Relaxed structures: Pbcn CaNb2O6(010) on I41/a CaWO4(001)

1 cell of CaNb2O6(010) on 3 of CaWO4(001), with [001] along [100]; the film is strained by +4.6% and +0.3% in the plane and −2.0% along its normal. The learned potential PET-MAD placed the film on the substrate, for up to three pairs of terminations. DFT then relaxed up to 6 Å on each side of the interface, with the rest of the substrate held and the rest of the film rigid, and the same atoms of each slab alone.

The interface (35 Ca, 28 Nb, 168 O and 21 W atoms), relaxed in r2SCAN+rVV10:
252
Lattice="5.2217 0 0 0 15.6651 0 0 0 51.84" pbc="T T F"
O 4.329 1.166 6.514
O 0.888 4.069 6.514
O 4.329 6.388 6.514
O 0.888 9.291 6.514
O 4.329 11.61 6.514
O 0.888 14.512 6.514
W 5.217 0.004 7.499
Ca 2.607 2.612 7.523
W 5.217 5.226 7.499
Ca 2.607 7.833 7.523
W 5.217 10.448 7.499
Ca 2.607 13.055 7.523
O 1.287 0.911 8.401
O 3.929 4.314 8.398
O 1.287 6.133 8.401
O 3.929 9.536 8.398
O 1.287 11.355 8.401
O 3.929 14.757 8.398
O 3.968 1.751 9.312
O 1.252 3.473 9.315
O 3.968 6.973 9.312
O 1.252 8.695 9.315
O 3.968 12.194 9.312
O 1.252 13.916 9.315
Ca 2.609 0.001 10.253
W 5.221 2.611 10.261
Ca 2.609 5.222 10.253
W 5.221 7.832 10.261
Ca 2.609 10.444 10.253
W 5.221 13.054 10.261
O 0.816 1.363 11.241
O 4.404 3.86 11.241
O 0.816 6.584 11.241
O 4.404 9.082 11.241
O 0.816 11.806 11.241
O 4.404 14.303 11.241
O 3.429 1.351 12.126
O 1.793 3.871 12.126
O 3.429 6.573 12.126
O 1.793 9.092 12.126
O 3.429 11.795 12.126
O 1.793 14.314 12.126
Ca 0 0 13.104
W 2.611 2.611 13.104
Ca 0 5.222 13.104
W 2.611 7.833 13.104
Ca 0 10.443 13.104
W 2.611 13.054 13.104
O 1.351 1.793 14.082
O 3.87 3.429 14.082
O 1.351 7.014 14.082
O 3.87 8.651 14.082
O 1.351 12.236 14.082
O 3.87 13.872 14.082
O 3.87 0.818 14.94
O 1.351 4.404 14.94
O 3.87 6.04 14.94
O 1.351 9.625 14.94
O 3.87 11.262 14.94
O 1.351 14.847 14.94
W 2.611 0 15.918
Ca 0 2.611 15.918
W 2.611 5.222 15.918
Ca 0 7.833 15.918
W 2.611 10.443 15.918
Ca 0 13.054 15.918
O 1.793 1.26 16.896
O 3.429 3.962 16.896
O 1.793 6.481 16.896
O 3.429 9.184 16.896
O 1.793 11.703 16.896
O 3.429 14.406 16.896
O 4.404 1.26 17.755
O 0.818 3.962 17.755
O 4.404 6.481 17.755
O 0.818 9.184 17.755
O 4.404 11.703 17.755
O 0.818 14.406 17.755
W 0 0 18.733
Ca 2.611 2.611 18.733
W 0 5.222 18.733
Ca 2.611 7.833 18.733
W 0 10.443 18.733
Ca 2.611 13.054 18.733
O 1.26 0.818 19.711
O 3.962 4.404 19.711
O 1.26 6.04 19.711
O 3.962 9.625 19.711
O 1.26 11.262 19.711
O 3.962 14.847 19.711
O 3.949 1.782 20.548
O 1.274 3.442 20.547
O 3.894 7.04 20.6
O 1.287 8.652 20.593
O 3.937 12.237 20.594
O 1.33 13.848 20.598
W 0.001 2.612 21.491
W 5.202 7.848 21.524
W 0.022 13.041 21.524
Ca 2.588 5.25 21.575
Ca 2.612 10.445 21.611
Ca 2.636 15.638 21.576
O 0.811 1.353 22.464
O 4.416 3.873 22.464
O 0.701 6.524 22.467
O 4.447 9.11 22.53
O 0.78 11.781 22.53
O 4.526 14.367 22.467
O 3.399 1.38 23.413
O 1.829 3.848 23.414
O 1.826 9.022 23.543
O 3.402 11.87 23.544
O 3.251 6.611 23.739
O 1.979 14.283 23.738
Ca 0.029 0.122 24.294
Ca 5.2 5.106 24.294
W 2.615 2.614 24.442
Ca 0.004 10.446 24.389
W 2.405 7.825 24.724
W 2.825 13.069 24.724
O 0.886 6.906 25.22
O 4.344 13.987 25.219
O 1.299 1.782 25.332
O 3.932 3.445 25.332
O 3.822 8.862 25.459
O 1.407 12.032 25.458
O 3.754 0.881 26.223
O 1.479 4.346 26.224
O 1.216 9.081 26.225
O 4.014 11.811 26.226
O 3.337 6.665 26.531
O 1.894 14.229 26.53
Nb 5.046 7.966 26.897
Nb 0.183 12.926 26.897
Ca 0.005 2.613 27.144
Ca 2.616 10.445 27.413
Nb 2.301 5.323 27.495
Nb 2.932 15.569 27.495
O 0.674 6.522 27.917
O 4.558 14.371 27.917
O 1.451 0.972 28.141
O 3.783 4.257 28.141
O 4.398 9.077 28.145
O 0.835 11.815 28.143
O 4.037 1.016 28.943
O 1.197 4.213 28.944
O 1.776 9.029 29.163
O 3.458 11.866 29.16
O 3.247 6.423 29.369
O 1.988 14.472 29.367
Nb 4.939 5.236 29.65
Nb 0.296 15.66 29.649
Ca 0.006 10.448 29.919
Ca 2.618 2.615 30.1
Nb 2.344 7.831 30.36
Nb 2.892 13.063 30.357
O 0.647 6.624 30.661
O 4.588 14.272 30.661
O 0.842 1.214 30.844
O 4.393 4.016 30.844
O 3.86 8.834 31.029
O 1.376 12.061 31.028
O 1.259 8.843 31.817
O 3.977 12.051 31.813
O 3.435 1.217 31.947
O 1.799 4.015 31.943
O 3.278 6.639 32.193
O 1.956 14.257 32.19
Nb 4.969 7.849 32.489
Nb 0.268 13.046 32.489
Ca 0.008 2.615 32.686
Ca 2.62 10.448 32.957
Nb 2.877 0.015 33.153
Nb 2.355 5.213 33.153
O 0.666 6.419 33.449
O 4.564 14.469 33.452
O 4.41 9.048 33.698
O 0.823 11.845 33.697
O 1.363 1.01 33.829
O 3.869 4.217 33.829
O 3.972 1.008 34.626
O 1.258 4.219 34.623
O 1.799 9.047 34.758
O 3.434 11.849 34.756
O 3.277 6.423 35.002
O 1.951 14.468 35.002
Nb 0.267 0.015 35.298
Nb 4.964 5.213 35.298
Ca 0.005 10.448 35.499
Ca 2.615 2.614 35.765
Nb 2.356 7.848 35.967
Nb 2.878 13.047 35.967
O 0.664 6.643 36.259
O 4.566 14.256 36.261
O 0.825 1.215 36.508
O 4.409 4.014 36.509
O 3.869 8.845 36.642
O 1.366 12.051 36.641
O 1.259 8.843 37.439
O 3.977 12.051 37.435
O 3.435 1.217 37.569
O 1.799 4.015 37.565
O 3.278 6.639 37.815
O 1.956 14.257 37.811
Nb 4.969 7.849 38.111
Nb 0.268 13.046 38.111
Ca 0.008 2.615 38.308
Ca 2.62 10.448 38.579
Nb 2.877 0.015 38.775
Nb 2.355 5.213 38.775
O 0.666 6.419 39.071
O 4.564 14.469 39.074
O 4.41 9.048 39.32
O 0.823 11.845 39.319
O 1.363 1.01 39.451
O 3.869 4.217 39.451
O 1.238 4.223 40.25
O 3.994 1.003 40.253
O 1.803 9.073 40.365
O 3.431 11.818 40.369
O 3.307 6.453 40.573
O 1.922 14.437 40.57
Nb 4.976 5.242 40.933
Nb 0.255 15.649 40.934
Ca 0.004 10.44 41.077
Ca 2.617 2.611 41.414
Nb 2.433 7.894 41.555
Nb 2.793 12.997 41.556
O 0.761 6.616 41.888
O 4.468 14.282 41.89
O 0.894 1.137 42.169
O 4.348 4.085 42.168
O 3.905 8.9 42.236
O 1.316 11.996 42.229
O 1.32 8.831 43.089
O 3.906 12.064 43.093
O 3.556 1.324 43.183
O 1.683 3.905 43.185
O 3.438 6.652 43.263
O 1.795 14.24 43.26
Nb 5.03 7.806 43.758
Nb 0.201 13.086 43.756
Ca 0.013 2.606 43.851
Nb 2.333 5.334 44.137
Ca 2.62 10.438 44.075
Nb 2.898 15.559 44.13
O 0.848 6.477 44.724
O 4.386 14.421 44.722
O 4.283 8.922 44.912
O 0.952 11.971 44.907
O 1.867 0.669 45.309
O 3.361 4.565 45.323

The strained slab of Pbcn CaNb2O6(010) alone (14 Ca, 28 Nb and 84 O atoms), relaxed in r2SCAN+rVV10:
126
Lattice="5.2217 0 0 0 15.6651 0 0 0 33.6" pbc="T T F"
O 4.873 12.776 6.974
O 0.836 8.643 7.518
O 3.679 1.245 7.708
O 1.741 4.224 7.694
O 2.007 14.415 7.903
O 3.517 6.687 7.954
Nb 0.478 13.307 8.388
Ca 0.125 2.675 8.559
Nb 4.972 7.798 8.631
Ca 2.305 10.177 8.661
Nb 2.965 0.108 8.861
Nb 2.473 5.307 8.875
O 0.889 11.739 9.296
O 4.547 14.575 9.302
O 0.847 6.403 9.389
O 3.988 4.272 9.516
O 4.15 9.187 9.487
O 1.426 1.084 9.576
O 4.036 1.114 10.399
O 1.352 4.174 10.383
O 1.556 8.887 10.441
O 3.441 11.953 10.438
O 3.419 6.482 10.743
O 1.894 14.465 10.712
Nb 0.27 0.048 11.062
Nb 5.081 5.16 11.063
Ca 5.156 10.543 11.171
Ca 2.629 2.586 11.528
Nb 2.352 7.821 11.696
Nb 2.876 13.094 11.689
O 4.551 14.298 12.027
O 0.734 6.591 12.074
O 4.425 3.978 12.235
O 0.859 1.22 12.283
O 3.83 8.852 12.361
O 1.364 12.074 12.351
O 1.262 8.846 13.169
O 3.98 12.054 13.165
O 3.438 1.22 13.299
O 1.802 4.018 13.295
O 3.281 6.642 13.545
O 1.959 14.259 13.542
Nb 4.971 7.851 13.841
Nb 0.27 13.049 13.841
Ca 0.011 2.617 14.038
Ca 2.623 10.451 14.309
Nb 2.88 0.018 14.505
Nb 2.358 5.216 14.505
O 0.668 6.422 14.801
O 4.567 14.472 14.805
O 0.826 11.848 15.05
O 4.413 9.051 15.05
O 1.365 1.013 15.181
O 3.872 4.22 15.181
O 3.975 1.011 15.979
O 1.26 4.222 15.976
O 1.801 9.05 16.11
O 3.437 11.852 16.108
O 3.279 6.426 16.354
O 1.954 14.47 16.355
Nb 0.269 0.018 16.651
Nb 4.966 5.215 16.651
Ca 0.007 10.451 16.851
Ca 2.617 2.617 17.118
Nb 2.359 7.85 17.32
Nb 2.881 13.05 17.319
O 0.667 6.645 17.611
O 4.569 14.259 17.614
O 0.828 1.218 17.86
O 4.412 4.017 17.862
O 3.871 8.848 17.994
O 1.369 12.053 17.993
O 1.262 8.846 18.791
O 3.98 12.054 18.787
O 3.438 1.22 18.921
O 1.802 4.018 18.917
O 3.281 6.642 19.167
O 1.959 14.259 19.164
Nb 4.971 7.851 19.463
Nb 0.27 13.049 19.463
Ca 0.011 2.617 19.66
Ca 2.623 10.451 19.931
Nb 2.88 0.018 20.127
Nb 2.358 5.216 20.127
O 0.668 6.422 20.423
O 4.567 14.472 20.426
O 4.413 9.051 20.672
O 0.826 11.848 20.672
O 1.365 1.013 20.803
O 3.872 4.22 20.803
O 3.997 1.006 21.605
O 1.241 4.226 21.602
O 1.805 9.076 21.718
O 3.433 11.821 21.721
O 3.31 6.456 21.925
O 1.924 14.44 21.922
Nb 4.978 5.244 22.285
Nb 0.257 15.652 22.286
Ca 0.006 10.443 22.429
Ca 2.619 2.614 22.767
Nb 2.436 7.896 22.908
Nb 2.796 13 22.909
O 0.763 6.619 23.24
O 4.47 14.285 23.242
O 0.897 1.139 23.521
O 4.35 4.088 23.52
O 3.908 8.903 23.589
O 1.318 11.999 23.581
O 1.323 8.834 24.441
O 3.909 12.067 24.445
O 3.559 1.326 24.535
O 1.685 3.908 24.538
O 3.441 6.654 24.616
O 1.798 14.242 24.612
Nb 5.032 7.809 25.11
Nb 0.204 13.089 25.108
Ca 0.016 2.608 25.203
Ca 2.622 10.441 25.428
Nb 2.336 5.337 25.489
Nb 2.901 15.562 25.482
O 0.851 6.48 26.076
O 4.388 14.424 26.074
O 4.286 8.925 26.264
O 0.954 11.974 26.259
O 1.869 0.672 26.662
O 3.363 4.568 26.675
